Relaxed structures: In0.0625Al0.9375As0.3125Sb0.6875/InAs on InAs(001)

Each layer is strained to the substrate's lattice, and an alloy is one quasirandom cell.

A superlattice of the two layers (Al23As33In25Sb15), relaxed in r2SCAN:
96
Lattice="8.6069 0 0 0 8.6069 0 0 0 36.1716" pbc="T T T"
Al 0.101 0.005 0.757
Al 0.015 4.315 0.84
Al 4.195 8.585 0.755
Al 4.289 4.338 0.861
As 2.139 4.335 2.202
As 6.469 4.345 2.183
As 2.152 8.588 2.174
Sb 6.447 8.593 2.166
Al 2.162 2.152 3.477
Al 6.44 2.263 3.548
Al 2.084 6.468 3.584
Al 6.534 6.376 3.657
Sb 0.014 2.084 5.016
As 0.02 6.526 5.004
Sb 4.285 2.169 5.094
Sb 4.292 6.44 5.147
Al 0.001 8.498 6.531
In 0.017 4.395 6.576
Al 4.308 0.025 6.675
Al 4.292 4.278 6.701
Sb 2.108 0.008 8.186
Sb 6.504 0.007 8.191
Sb 2.197 4.285 8.284
Sb 6.415 4.287 8.286
Al 2.16 6.463 9.747
Al 2.04 2.139 9.827
Al 6.574 2.124 9.849
Al 6.446 6.476 9.774
Sb 4.291 2.141 11.311
As 0.02 2.162 11.299
Sb 0.015 6.445 11.291
Sb 4.285 6.457 11.322
Al 0.094 0.101 12.715
Al 0.01 4.206 12.774
Al 4.296 4.305 12.885
Al 4.187 8.597 12.862
As 2.092 0 14.213
Sb 6.492 0.002 14.215
As 2.112 4.293 14.181
As 6.496 4.301 14.173
Al 2.138 2.16 15.523
Al 6.457 2.272 15.608
Al 6.593 6.338 15.647
Al 2.024 6.434 15.57
Sb 4.29 6.425 17.014
Sb 0.018 2.17 17.098
Sb 4.276 2.176 17.089
As 0.025 6.417 17.063
In 8.606 8.506 18.717
In 4.273 4.329 18.841
In 0.029 4.385 18.771
In 4.307 8.575 18.785
As 6.473 4.328 20.305
As 2.135 8.577 20.294
As 6.474 8.577 20.294
As 2.132 4.33 20.362
In 2.131 2.134 21.832
In 6.476 2.148 21.815
In 2.15 6.472 21.889
In 6.456 6.454 21.869
As 4.307 2.146 23.346
As 8.603 2.147 23.385
As 4.308 6.459 23.402
As 8.602 6.459 23.408
In 4.305 0.013 24.916
In 8.604 0.005 24.932
In 0 4.298 24.925
In 4.303 4.29 24.91
As 2.155 0.005 26.457
As 6.451 0.005 26.455
As 2.155 4.3 26.457
As 6.451 4.299 26.455
In 6.453 2.15 27.99
In 2.153 2.152 27.998
In 2.154 6.457 27.992
In 6.453 6.459 27.984
As 4.308 2.148 29.529
As 8.601 2.147 29.524
As 4.308 6.464 29.526
As 8.602 6.464 29.525
In 4.319 4.306 31.049
In 8.588 4.302 31.047
In 4.305 0.003 31.073
In 8.605 0.006 31.074
As 2.15 4.303 32.543
As 2.153 0.009 32.609
As 6.453 0.008 32.62
As 6.454 4.303 32.609
In 2.161 2.19 34.113
In 2.145 6.425 34.093
In 6.459 6.456 34.147
In 6.446 2.159 34.163
As 0.025 2.181 35.683
As 4.278 2.184 35.713
As 0.025 6.441 35.673
As 4.276 6.433 35.659
